Relaxed structures from a DFT study of these cases:
- a 2-atom Co cluster on θ-TaN(0001), with a full layer of NH in the places of the next N
- a single Co adatom on θ-TaN(0001), with a full layer of NH in the places of the next N
- a 3-atom Co cluster on θ-TaN(0001), with a full layer of NH in the places of the next N
- a 4-atom Co cluster on θ-TaN(0001), with a full layer of NH in the places of the next N
- a 5-atom Co cluster on θ-TaN(0001), with a full layer of NH in the places of the next N
- a 6-atom Co cluster on θ-TaN(0001), with a full layer of NH in the places of the next N

They can include metastable forms and reference structures, such as a clean host or a free molecule. Learned potentials proposed many of the starting structures, and made any amorphous part.

A slab (CoH12N48Ta48, net moment 2.5 μB), relaxed in PBEsol with the first 36 atoms held:
109
Lattice="10.1499 0 0 -5.0749 8.79 0 0 0 29.4" pbc="T T F"
Ta 0 0 2
Ta 5.075 0 2
Ta 2.537 1.465 2
Ta 7.612 1.465 2
Ta 0 2.93 2
Ta 5.075 2.93 2
Ta -2.538 4.395 2
Ta 2.537 4.395 2
Ta 0 5.86 2
Ta 5.075 5.86 2
Ta -2.538 7.325 2
Ta 2.537 7.325 2
N 3.383 0 3.44
N 8.458 0 3.44
N 0.846 1.465 3.44
N 5.921 1.465 3.44
N -1.692 2.93 3.44
N 3.383 2.93 3.44
N 0.846 4.395 3.44
N 5.921 4.395 3.44
N -1.692 5.86 3.44
N 3.383 5.86 3.44
N -4.229 7.325 3.44
N 0.846 7.325 3.44
Ta 0 0 4.88
Ta 5.075 0 4.88
Ta 2.537 1.465 4.88
Ta 7.612 1.465 4.88
Ta 0 2.93 4.88
Ta 5.075 2.93 4.88
Ta -2.538 4.395 4.88
Ta 2.537 4.395 4.88
Ta 0 5.86 4.88
Ta 5.075 5.86 4.88
Ta -2.538 7.325 4.88
Ta 2.537 7.325 4.88
N 3.384 0.002 6.314
N 8.458 0.001 6.307
N 0.85 1.465 6.311
N 5.918 1.465 6.314
N -1.692 2.929 6.307
N 3.384 2.928 6.314
N 0.846 4.395 6.307
N 5.919 4.392 6.311
N -1.693 5.861 6.307
N 3.382 5.859 6.307
N -4.229 7.325 6.307
N 0.843 7.328 6.311
Ta 5.073 0.004 7.771
Ta 2.541 1.465 7.771
Ta 7.61 1.465 7.757
Ta 0.002 2.931 7.753
Ta 5.073 2.927 7.77
Ta 2.538 4.393 7.757
Ta 7.612 4.393 7.754
Ta -0.002 5.861 7.754
Ta 5.073 5.859 7.754
Ta -2.536 7.328 7.757
Ta 2.537 7.328 7.753
Ta -5.073 8.789 7.754
N 3.383 -0.001 9.182
N 8.463 0.004 9.152
N 0.853 1.465 9.16
N 5.92 1.465 9.182
N -1.687 2.926 9.152
N 3.383 2.93 9.181
N 0.847 4.402 9.152
N 5.917 4.388 9.161
N -1.698 5.857 9.153
N 3.377 5.863 9.152
N 0.842 7.331 9.161
N 5.921 7.319 9.153
Ta 7.627 1.464 10.598
Ta 0.003 2.931 10.607
Ta 2.529 4.407 10.598
Ta 7.612 4.391 10.608
Ta -0.004 5.862 10.608
Ta 5.071 5.857 10.608
Ta -2.545 7.312 10.598
Ta 2.536 7.329 10.608
Ta -5.072 8.788 10.608
Ta 2.492 1.465 10.657
Ta 5.097 2.969 10.656
Ta 0.022 8.751 10.657
N 8.468 0 11.839
N -1.682 2.929 11.839
N 0.841 4.404 11.839
N -1.697 5.851 11.839
N 3.377 5.867 11.839
N 5.916 7.316 11.839
N 0.81 1.464 11.86
N 5.938 4.425 11.859
N 0.863 7.294 11.86
N 6.017 1.467 11.989
N 3.337 3.014 11.989
N -1.741 8.706 11.99
Co 4.228 1.464 12.48
H 6.592 1.474 12.841
H 3.055 3.516 12.841
H -2.026 8.211 12.845
H 0.813 1.469 12.879
H -1.652 2.947 12.859
H 0.819 4.424 12.859
H 5.939 4.427 12.878
H -1.698 5.824 12.859
H 3.378 5.903 12.859
H 0.865 7.299 12.879
H 5.892 7.302 12.859
H 3.422 8.781 12.859

A slab (CoH12N48Ta48, net moment 2.4 μB), relaxed in PBEsol with the first 36 atoms held:
109
Lattice="10.1499 0 0 -5.0749 8.79 0 0 0 29.4" pbc="T T F"
Ta 0 0 2
Ta 5.075 0 2
Ta 2.537 1.465 2
Ta 7.612 1.465 2
Ta 0 2.93 2
Ta 5.075 2.93 2
Ta -2.538 4.395 2
Ta 2.537 4.395 2
Ta 0 5.86 2
Ta 5.075 5.86 2
Ta -2.538 7.325 2
Ta 2.537 7.325 2
N 3.383 0 3.44
N 8.458 0 3.44
N 0.846 1.465 3.44
N 5.921 1.465 3.44
N -1.692 2.93 3.44
N 3.383 2.93 3.44
N 0.846 4.395 3.44
N 5.921 4.395 3.44
N -1.692 5.86 3.44
N 3.383 5.86 3.44
N -4.229 7.325 3.44
N 0.846 7.325 3.44
Ta 0 0 4.88
Ta 5.075 0 4.88
Ta 2.537 1.465 4.88
Ta 7.612 1.465 4.88
Ta 0 2.93 4.88
Ta 5.075 2.93 4.88
Ta -2.538 4.395 4.88
Ta 2.537 4.395 4.88
Ta 0 5.86 4.88
Ta 5.075 5.86 4.88
Ta -2.538 7.325 4.88
Ta 2.537 7.325 4.88
N 3.384 0 6.306
N 8.456 0.004 6.311
N 0.845 1.466 6.306
N 5.922 1.468 6.314
N 3.387 2.93 6.311
N 8.455 2.93 6.314
N 0.845 4.394 6.306
N 5.922 4.392 6.314
N -1.694 5.856 6.311
N 3.384 5.86 6.306
N 0.845 7.326 6.306
N 5.92 7.324 6.306
Ta -0.001 0.002 7.753
Ta 5.076 0.002 7.756
Ta 2.54 1.464 7.753
Ta 7.61 1.468 7.77
Ta -0.003 2.93 7.756
Ta 5.079 2.93 7.77
Ta 2.539 4.396 7.753
Ta 7.61 4.391 7.77
Ta -0.001 5.857 7.753
Ta 5.076 5.858 7.756
Ta -2.54 7.324 7.753
Ta 2.535 7.326 7.753
N 8.454 0.006 9.159
N 0.851 1.469 9.151
N 5.92 1.464 9.18
N -1.691 2.93 9.18
N 3.39 2.93 9.159
N 0.851 4.391 9.151
N 5.92 4.396 9.18
N -1.695 5.854 9.159
N 3.384 5.867 9.151
N 0.839 7.322 9.151
N 5.914 7.328 9.151
N -1.691 8.783 9.151
Ta -0.001 0.004 10.606
Ta 2.541 1.463 10.606
Ta 0.014 2.93 10.596
Ta 2.541 4.397 10.606
Ta -0.001 5.856 10.606
Ta 5.068 5.872 10.596
Ta -2.541 7.323 10.606
Ta 2.534 7.327 10.606
Ta -0.007 8.778 10.596
Ta 7.635 1.425 10.655
Ta 5.028 2.93 10.655
Ta -2.514 4.435 10.655
N 0.856 1.466 11.837
N 0.856 4.394 11.837
N 3.379 5.869 11.837
N 0.84 7.317 11.836
N 5.915 7.333 11.837
N -1.696 8.781 11.837
N 3.348 2.93 11.858
N -1.674 5.89 11.858
N 3.401 8.76 11.858
N 5.872 1.38 11.991
N -1.595 2.93 11.99
N 5.872 4.479 11.99
Co 6.766 2.93 12.474
H 5.591 0.893 12.852
H 0.882 1.451 12.857
H -1.032 2.932 12.852
H 3.348 2.93 12.877
H 0.883 4.408 12.857
H 5.593 4.968 12.852
H -1.674 5.89 12.877
H 3.353 5.885 12.857
H 0.838 7.286 12.857
H -4.237 7.364 12.857
H -1.722 8.764 12.857
H 3.401 8.759 12.877

A slab (CoH12N48Ta48, net moment 5.2 μB), relaxed in r2SCAN+rVV10 with the first 36 atoms held:
109
Lattice="10.1499 0 0 -5.0749 8.79 0 0 0 29.4" pbc="T T F"
Ta 0 0 2
Ta 5.075 0 2
Ta 2.537 1.465 2
Ta 7.612 1.465 2
Ta 0 2.93 2
Ta 5.075 2.93 2
Ta -2.538 4.395 2
Ta 2.537 4.395 2
Ta 0 5.86 2
Ta 5.075 5.86 2
Ta -2.538 7.325 2
Ta 2.537 7.325 2
N 3.383 0 3.44
N 8.458 0 3.44
N 0.846 1.465 3.44
N 5.921 1.465 3.44
N -1.692 2.93 3.44
N 3.383 2.93 3.44
N 0.846 4.395 3.44
N 5.921 4.395 3.44
N -1.692 5.86 3.44
N 3.383 5.86 3.44
N -4.229 7.325 3.44
N 0.846 7.325 3.44
Ta 0 0 4.88
Ta 5.075 0 4.88
Ta 2.537 1.465 4.88
Ta 7.612 1.465 4.88
Ta 0 2.93 4.88
Ta 5.075 2.93 4.88
Ta -2.538 4.395 4.88
Ta 2.537 4.395 4.88
Ta 0 5.86 4.88
Ta 5.075 5.86 4.88
Ta -2.538 7.325 4.88
Ta 2.537 7.325 4.88
N 3.384 0 6.313
N 8.456 0.003 6.318
N 0.845 1.466 6.313
N 5.922 1.467 6.32
N 3.387 2.93 6.318
N 8.455 2.93 6.32
N 0.845 4.394 6.313
N 5.922 4.393 6.32
N -1.694 5.857 6.318
N 3.384 5.86 6.313
N 0.845 7.326 6.313
N 5.92 7.324 6.313
Ta -0.001 0.003 7.765
Ta 5.076 0.002 7.768
Ta 2.54 1.465 7.765
Ta 7.61 1.47 7.781
Ta -0.002 2.93 7.768
Ta 5.08 2.93 7.781
Ta 2.54 4.395 7.765
Ta 7.61 4.391 7.781
Ta -0.001 5.857 7.765
Ta 5.076 5.859 7.768
Ta -2.539 7.323 7.765
Ta 2.536 7.327 7.765
N 8.453 0.008 9.177
N 0.848 1.471 9.17
N 5.92 1.464 9.197
N -1.691 2.93 9.197
N 3.392 2.93 9.177
N 0.848 4.389 9.17
N 5.92 4.396 9.197
N -1.697 5.852 9.177
N 3.387 5.866 9.17
N 0.839 7.326 9.17
N 5.914 7.324 9.17
N -1.688 8.784 9.17
Ta 10.134 0.003 10.629
Ta 2.547 1.477 10.629
Ta 0.007 2.93 10.622
Ta 2.547 4.383 10.629
Ta -0.016 5.857 10.629
Ta 5.071 5.866 10.622
Ta -2.532 7.311 10.629
Ta 2.543 7.34 10.629
Ta -0.004 8.784 10.622
Ta 7.633 1.428 10.681
Ta 5.032 2.93 10.681
Ta -2.517 4.432 10.681
N 0.86 1.456 11.858
N 3.352 2.93 11.884
N 0.861 4.404 11.858
N -1.676 5.887 11.884
N 3.368 5.869 11.858
N -4.229 7.343 11.858
N 0.846 7.308 11.858
N -1.707 8.782 11.858
N 3.399 8.763 11.884
N 5.867 1.372 12.038
N -1.585 2.93 12.038
N 5.867 4.488 12.038
Co 6.766 2.93 12.568
H 5.594 0.899 12.898
H 0.888 1.425 12.87
H -1.039 2.93 12.898
H 3.325 2.93 12.894
H 0.888 4.435 12.87
H 5.594 4.961 12.898
H -1.663 5.91 12.894
H 3.328 5.877 12.87
H 0.859 7.269 12.87
H -4.216 7.382 12.87
H 3.412 8.74 12.894
H -1.747 8.773 12.87

A slab (CoH12N48Ta48, net moment 2.5 μB), relaxed in RPBE with the first 36 atoms held:
109
Lattice="10.1499 0 0 -5.0749 8.79 0 0 0 29.4" pbc="T T F"
Ta 0 0 2
Ta 5.075 0 2
Ta 2.537 1.465 2
Ta 7.612 1.465 2
Ta 0 2.93 2
Ta 5.075 2.93 2
Ta -2.538 4.395 2
Ta 2.537 4.395 2
Ta 0 5.86 2
Ta 5.075 5.86 2
Ta -2.538 7.325 2
Ta 2.537 7.325 2
N 3.383 0 3.44
N 8.458 0 3.44
N 0.846 1.465 3.44
N 5.921 1.465 3.44
N -1.692 2.93 3.44
N 3.383 2.93 3.44
N 0.846 4.395 3.44
N 5.921 4.395 3.44
N -1.692 5.86 3.44
N 3.383 5.86 3.44
N -4.229 7.325 3.44
N 0.846 7.325 3.44
Ta 0 0 4.88
Ta 5.075 0 4.88
Ta 2.537 1.465 4.88
Ta 7.612 1.465 4.88
Ta 0 2.93 4.88
Ta 5.075 2.93 4.88
Ta -2.538 4.395 4.88
Ta 2.537 4.395 4.88
Ta 0 5.86 4.88
Ta 5.075 5.86 4.88
Ta -2.538 7.325 4.88
Ta 2.537 7.325 4.88
N 3.384 0 6.333
N 8.456 0.004 6.339
N 0.845 1.466 6.333
N 5.922 1.467 6.342
N 3.387 2.93 6.338
N 8.455 2.93 6.342
N 0.845 4.394 6.333
N 5.922 4.393 6.342
N -1.694 5.856 6.339
N 3.384 5.86 6.333
N 0.845 7.326 6.333
N 5.92 7.324 6.333
Ta -0.001 0.003 7.808
Ta 5.076 0.002 7.812
Ta 2.54 1.464 7.808
Ta 7.61 1.468 7.827
Ta -0.002 2.93 7.812
Ta 5.079 2.93 7.827
Ta 2.54 4.396 7.808
Ta 7.61 4.392 7.827
Ta -0.001 5.857 7.808
Ta 5.076 5.858 7.812
Ta -2.54 7.323 7.808
Ta 2.535 7.327 7.808
N 8.453 0.009 9.243
N 0.851 1.468 9.232
N 3.393 2.93 9.243
N 0.851 4.392 9.232
N -1.697 5.851 9.243
N 3.384 5.866 9.232
N 0.84 7.322 9.232
N 5.915 7.328 9.232
N -1.691 8.784 9.232
N 5.921 1.466 9.263
N -1.692 2.93 9.263
N 5.921 4.395 9.263
Ta -0.001 0.003 10.716
Ta 2.54 1.464 10.716
Ta 0.01 2.93 10.706
Ta 2.54 4.396 10.716
Ta -0.001 5.857 10.716
Ta 5.069 5.869 10.706
Ta -2.54 7.323 10.716
Ta 2.535 7.327 10.716
Ta -0.006 8.781 10.706
Ta 7.633 1.429 10.776
Ta 5.032 2.93 10.776
Ta -2.517 4.431 10.776
N 0.855 1.464 11.97
N 3.346 2.93 11.996
N 0.855 4.396 11.97
N -1.674 5.892 11.996
N 3.377 5.868 11.97
N -4.233 7.334 11.97
N 0.842 7.316 11.97
N -1.698 8.782 11.97
N 3.401 8.758 11.996
N 5.863 1.365 12.156
N -1.577 2.93 12.156
N 5.863 4.495 12.156
Co 6.766 2.93 12.678
H 5.591 0.894 13.024
H 0.879 1.449 12.988
H -1.032 2.93 13.024
H 3.332 2.93 13.013
H 0.878 4.41 12.988
H 5.591 4.966 13.024
H -1.666 5.905 13.013
H 3.353 5.881 12.988
H 0.843 7.288 12.988
H -4.232 7.361 12.988
H 3.408 8.746 13.012
H -1.722 8.769 12.988

A slab (Co2H12N48Ta48, net moment 4.6 μB), relaxed in PBEsol with the first 36 atoms held:
110
Lattice="10.1499 0 0 -5.0749 8.79 0 0 0 29.4" pbc="T T F"
Ta 0 0 2
Ta 5.075 0 2
Ta 2.537 1.465 2
Ta 7.612 1.465 2
Ta 0 2.93 2
Ta 5.075 2.93 2
Ta -2.538 4.395 2
Ta 2.537 4.395 2
Ta 0 5.86 2
Ta 5.075 5.86 2
Ta -2.538 7.325 2
Ta 2.537 7.325 2
N 3.383 0 3.44
N 8.458 0 3.44
N 0.846 1.465 3.44
N 5.921 1.465 3.44
N -1.692 2.93 3.44
N 3.383 2.93 3.44
N 0.846 4.395 3.44
N 5.921 4.395 3.44
N -1.692 5.86 3.44
N 3.383 5.86 3.44
N -4.229 7.325 3.44
N 0.846 7.325 3.44
Ta 0 0 4.88
Ta 5.075 0 4.88
Ta 2.537 1.465 4.88
Ta 7.612 1.465 4.88
Ta 0 2.93 4.88
Ta 5.075 2.93 4.88
Ta -2.538 4.395 4.88
Ta 2.537 4.395 4.88
Ta 0 5.86 4.88
Ta 5.075 5.86 4.88
Ta -2.538 7.325 4.88
Ta 2.537 7.325 4.88
N 3.384 0 6.311
N 8.458 0 6.309
N 0.848 1.465 6.31
N 5.92 1.464 6.31
N -1.691 2.93 6.309
N 3.383 2.929 6.31
N 0.845 4.396 6.309
N 5.92 4.394 6.31
N -1.692 5.859 6.309
N 3.382 5.861 6.309
N 0.844 7.327 6.312
N 5.92 7.324 6.309
Ta 0.003 0.001 7.758
Ta 5.073 0.002 7.763
Ta 2.542 1.464 7.762
Ta 7.612 1.466 7.755
Ta 0.004 2.931 7.759
Ta 5.073 2.928 7.755
Ta 2.538 4.398 7.758
Ta 7.611 4.392 7.757
Ta -0.002 5.862 7.759
Ta 5.072 5.859 7.758
Ta -2.538 7.324 7.757
Ta 2.535 7.33 7.759
N 8.461 0.01 9.16
N 0.861 1.465 9.165
N 5.915 1.469 9.171
N -1.688 2.925 9.162
N 3.391 2.93 9.168
N 0.846 4.4 9.159
N 5.913 4.381 9.166
N -1.704 5.855 9.162
N 3.379 5.869 9.161
N 0.837 7.338 9.174
N 5.922 7.318 9.159
N -1.691 8.782 9.172
Ta 0.009 0.001 10.614
Ta 2.544 1.459 10.63
Ta 7.634 1.47 10.607
Ta 0.012 2.929 10.619
Ta 5.076 2.93 10.619
Ta 2.537 4.415 10.615
Ta 7.606 4.382 10.617
Ta -0.009 5.863 10.617
Ta 5.065 5.853 10.616
Ta -2.549 7.303 10.611
Ta 2.531 7.343 10.622
Ta -0.008 8.784 10.647
N 0.842 4.401 11.848
N 3.378 5.875 11.848
N 8.47 0.004 11.858
N 0.842 1.465 11.855
N -1.682 2.93 11.852
N 3.326 2.97 11.934
N 5.918 4.407 11.926
N -1.696 5.846 11.854
N 0.85 7.303 11.867
N 5.908 7.318 11.857
N 3.343 0.001 11.989
N 5.947 1.476 12.056
H 6.85 1.356 12.586
H -2.286 8.195 12.643
H 2.808 2.86 12.821
H 0.829 1.44 12.876
H -1.649 2.947 12.872
H 0.837 4.428 12.868
H 6.167 4.72 12.878
H -1.655 5.834 12.874
H 3.372 5.863 12.868
H 0.882 7.261 12.889
H 5.845 7.303 12.877
H 3.455 8.762 12.877
Co 4.965 2.883 13.13
Co 4.607 0.745 13.184

A slab (Co2H12N48Ta48, net moment 4.7 μB), relaxed in PBEsol with the first 36 atoms held:
110
Lattice="10.1499 0 0 -5.0749 8.79 0 0 0 29.4" pbc="T T F"
Ta 0 0 2
Ta 5.075 0 2
Ta 2.537 1.465 2
Ta 7.612 1.465 2
Ta 0 2.93 2
Ta 5.075 2.93 2
Ta -2.538 4.395 2
Ta 2.537 4.395 2
Ta 0 5.86 2
Ta 5.075 5.86 2
Ta -2.538 7.325 2
Ta 2.537 7.325 2
N 3.383 0 3.44
N 8.458 0 3.44
N 0.846 1.465 3.44
N 5.921 1.465 3.44
N -1.692 2.93 3.44
N 3.383 2.93 3.44
N 0.846 4.395 3.44
N 5.921 4.395 3.44
N -1.692 5.86 3.44
N 3.383 5.86 3.44
N -4.229 7.325 3.44
N 0.846 7.325 3.44
Ta 0 0 4.88
Ta 5.075 0 4.88
Ta 2.537 1.465 4.88
Ta 7.612 1.465 4.88
Ta 0 2.93 4.88
Ta 5.075 2.93 4.88
Ta -2.538 4.395 4.88
Ta 2.537 4.395 4.88
Ta 0 5.86 4.88
Ta 5.075 5.86 4.88
Ta -2.538 7.325 4.88
Ta 2.537 7.325 4.88
N 8.457 0 6.309
N 0.845 1.466 6.308
N 5.92 1.464 6.308
N -1.692 2.931 6.31
N 3.383 2.93 6.309
N 0.847 4.395 6.309
N 5.92 4.396 6.309
N -1.692 5.86 6.309
N 3.385 5.86 6.311
N 0.846 7.325 6.308
N 5.92 7.324 6.31
N -1.693 8.788 6.31
Ta -0.001 0.002 7.756
Ta 2.536 1.462 7.756
Ta 7.61 1.468 7.756
Ta 0 2.933 7.757
Ta 5.076 2.929 7.754
Ta -2.538 4.397 7.753
Ta 2.542 4.394 7.758
Ta 0.002 5.859 7.757
Ta 5.077 5.861 7.762
Ta -2.54 7.322 7.76
Ta 2.54 7.326 7.758
Ta -0.002 8.786 7.757
N 8.459 0.013 9.16
N 0.838 1.468 9.157
N 5.913 1.464 9.16
N -1.7 2.944 9.165
N 3.39 2.92 9.158
N 0.857 4.394 9.16
N 5.927 4.398 9.17
N -1.695 5.853 9.166
N 3.4 5.86 9.173
N 0.851 7.322 9.158
N 5.914 7.328 9.17
N -1.7 8.777 9.163
Ta 10.136 0.02 10.609
Ta 2.532 1.456 10.612
Ta 7.603 1.477 10.615
Ta -0.001 2.942 10.616
Ta 5.068 2.908 10.604
Ta -2.538 4.395 10.616
Ta 2.557 4.39 10.618
Ta 0.019 5.849 10.613
Ta 5.074 5.87 10.645
Ta -2.546 7.322 10.624
Ta 2.546 7.33 10.616
Ta -0.007 8.779 10.616
N 0.864 4.391 11.845
N 0.854 7.325 11.846
N 3.385 0.001 11.854
N 8.448 0.012 11.852
N 0.846 1.477 11.856
N 5.915 1.456 11.85
N -1.681 2.929 11.924
N 3.38 2.916 11.856
N -1.623 5.893 11.941
N 3.363 5.865 11.864
N -4.205 7.356 11.989
N 5.917 4.366 12.055
H 5.373 3.637 12.59
H -4.431 8.149 12.633
H -1.461 6.468 12.783
H 3.364 0.037 12.874
H 5.91 1.418 12.872
H 0.861 1.548 12.876
H 8.603 2.558 12.878
H 3.322 2.883 12.875
H 0.849 4.407 12.866
H 3.307 5.86 12.887
H 0.882 7.318 12.866
H 3.34 8.77 12.872
Co -2.521 4.537 13.118
Co 5.946 5.894 13.181

A slab (Co2H12N48Ta48, net moment 4.7 μB), relaxed in PBEsol with the first 36 atoms held:
110
Lattice="10.1499 0 0 -5.0749 8.79 0 0 0 29.4" pbc="T T F"
Ta 0 0 2
Ta 5.075 0 2
Ta 2.537 1.465 2
Ta 7.612 1.465 2
Ta 0 2.93 2
Ta 5.075 2.93 2
Ta -2.538 4.395 2
Ta 2.537 4.395 2
Ta 0 5.86 2
Ta 5.075 5.86 2
Ta -2.538 7.325 2
Ta 2.537 7.325 2
N 3.383 0 3.44
N 8.458 0 3.44
N 0.846 1.465 3.44
N 5.921 1.465 3.44
N -1.692 2.93 3.44
N 3.383 2.93 3.44
N 0.846 4.395 3.44
N 5.921 4.395 3.44
N -1.692 5.86 3.44
N 3.383 5.86 3.44
N -4.229 7.325 3.44
N 0.846 7.325 3.44
Ta 0 0 4.88
Ta 5.075 0 4.88
Ta 2.537 1.465 4.88
Ta 7.612 1.465 4.88
Ta 0 2.93 4.88
Ta 5.075 2.93 4.88
Ta -2.538 4.395 4.88
Ta 2.537 4.395 4.88
Ta 0 5.86 4.88
Ta 5.075 5.86 4.88
Ta -2.538 7.325 4.88
Ta 2.537 7.325 4.88
N 3.382 0.001 6.309
N 8.46 0 6.31
N 0.847 1.465 6.311
N 5.921 1.465 6.309
N -1.692 2.931 6.308
N 3.382 2.928 6.312
N 0.846 4.396 6.309
N 5.92 4.394 6.309
N -1.692 5.861 6.309
N 3.383 5.859 6.308
N -4.229 7.325 6.309
N 0.847 7.325 6.308
Ta 0.004 0.001 7.76
Ta 2.535 1.463 7.762
Ta 7.616 1.464 7.756
Ta -0.001 2.932 7.756
Ta 5.073 2.925 7.758
Ta 2.535 4.393 7.758
Ta 7.61 4.396 7.757
Ta -0.002 5.863 7.756
Ta 5.074 5.857 7.757
Ta -2.539 7.327 7.753
Ta 2.542 7.324 7.757
Ta 0 8.789 7.754
N 8.474 0 9.163
N 0.847 1.472 9.17
N 5.926 1.454 9.158
N -1.691 2.938 9.157
N 3.375 2.916 9.173
N 0.834 4.4 9.16
N 5.916 4.385 9.16
N -1.7 5.874 9.165
N 3.383 5.854 9.158
N -4.221 7.324 9.166
N 0.85 7.331 9.16
N -1.697 8.786 9.17
Ta 0.007 0.005 10.624
Ta 2.53 1.47 10.645
Ta 7.623 1.465 10.612
Ta 5.07 2.91 10.618
Ta -0.011 2.952 10.61
Ta 2.529 4.39 10.616
Ta 7.603 4.402 10.615
Ta 5.075 5.838 10.613
Ta -0.006 5.874 10.614
Ta -2.537 7.326 10.615
Ta 2.55 7.325 10.616
Ta 0.023 8.785 10.605
N 5.915 4.377 11.845
N 3.379 5.853 11.846
N 0.857 7.324 11.85
N 5.935 1.46 11.856
N 8.447 2.936 11.856
N 3.39 2.95 11.864
N 0.841 4.41 11.852
N -1.695 5.85 11.925
N 5.856 7.279 11.942
N 3.381 8.789 11.853
N 0.806 1.46 11.989
N -1.663 8.777 12.059
H 4.315 0.097 12.592
H 0.235 2.057 12.632
H 5.279 7.436 12.784
H 8.434 0.034 12.874
H 5.994 1.497 12.875
H 3.419 2.996 12.886
H 8.377 2.958 12.876
H 0.885 4.423 12.873
H 5.909 4.399 12.866
H -1.43 5.541 12.873
H 3.372 5.827 12.866
H 0.891 7.308 12.871
Co -2.667 7.37 13.113
Co 2.069 0.719 13.177

A slab (Co2H12N48Ta48, net moment 5.8 μB), relaxed in PBEsol with the first 36 atoms held:
110
Lattice="10.1499 0 0 -5.0749 8.79 0 0 0 29.4" pbc="T T F"
Ta 0 0 2
Ta 5.075 0 2
Ta 2.537 1.465 2
Ta 7.612 1.465 2
Ta 0 2.93 2
Ta 5.075 2.93 2
Ta -2.538 4.395 2
Ta 2.537 4.395 2
Ta 0 5.86 2
Ta 5.075 5.86 2
Ta -2.538 7.325 2
Ta 2.537 7.325 2
N 3.383 0 3.44
N 8.458 0 3.44
N 0.846 1.465 3.44
N 5.921 1.465 3.44
N -1.692 2.93 3.44
N 3.383 2.93 3.44
N 0.846 4.395 3.44
N 5.921 4.395 3.44
N -1.692 5.86 3.44
N 3.383 5.86 3.44
N -4.229 7.325 3.44
N 0.846 7.325 3.44
Ta 0 0 4.88
Ta 5.075 0 4.88
Ta 2.537 1.465 4.88
Ta 7.612 1.465 4.88
Ta 0 2.93 4.88
Ta 5.075 2.93 4.88
Ta -2.538 4.395 4.88
Ta 2.537 4.395 4.88
Ta 0 5.86 4.88
Ta 5.075 5.86 4.88
Ta -2.538 7.325 4.88
Ta 2.537 7.325 4.88
N 3.384 -0.001 6.311
N 8.459 0 6.308
N 0.845 1.466 6.308
N 5.92 1.463 6.31
N 3.383 2.931 6.308
N 8.458 2.929 6.308
N 0.844 4.397 6.311
N 5.92 4.394 6.308
N -1.691 5.861 6.311
N 3.384 5.86 6.308
N -4.227 7.325 6.31
N 0.845 7.325 6.311
Ta 0.002 0.001 7.757
Ta 2.537 1.465 7.755
Ta 7.612 1.462 7.756
Ta -0.003 2.932 7.757
Ta 5.072 2.928 7.756
Ta -2.538 4.395 7.756
Ta 2.537 4.398 7.757
Ta -0.002 5.863 7.763
Ta 5.077 5.859 7.756
Ta -2.534 7.325 7.762
Ta 2.537 7.325 7.756
Ta -0.002 8.787 7.762
N 3.383 0.001 9.162
N 0.844 1.474 9.156
N 5.913 1.452 9.165
N 3.376 2.935 9.156
N 8.451 2.925 9.156
N 0.838 4.408 9.166
N 5.921 4.386 9.156
N -1.692 5.859 9.163
N 3.391 5.864 9.157
N -4.215 7.325 9.165
N 0.847 7.325 9.163
N 3.39 8.786 9.156
Ta 0.008 0 10.614
Ta 5.081 0.011 10.634
Ta 2.526 1.483 10.598
Ta 7.608 1.458 10.614
Ta -0.005 2.937 10.614
Ta 5.07 2.922 10.614
Ta 2.534 4.402 10.614
Ta 7.602 4.378 10.6
Ta 0.007 5.849 10.637
Ta 5.084 5.86 10.613
Ta -2.551 7.326 10.633
Ta 2.557 7.325 10.601
N 8.464 0 11.842
N 0.843 1.47 11.842
N 3.38 2.934 11.842
N 8.454 2.924 11.842
N 5.917 4.389 11.842
N 3.391 5.859 11.842
N 3.363 0.037 11.911
N 5.927 1.477 11.855
N 0.853 4.382 11.856
N -1.71 5.827 11.914
N 0.884 7.325 11.913
N 5.907 7.325 11.855
H 3.116 0.47 12.816
H -1.959 5.394 12.817
Co -0.853 7.331 12.823
H 1.375 7.326 12.822
H 8.49 0.003 12.863
H 5.907 1.441 12.876
H 0.83 1.487 12.862
H 8.442 2.893 12.862
H 3.37 2.951 12.863
H 0.834 4.413 12.877
H 5.899 4.365 12.862
H 3.424 5.852 12.861
H -4.202 7.324 12.875
Co -0.882 7.382 14.906
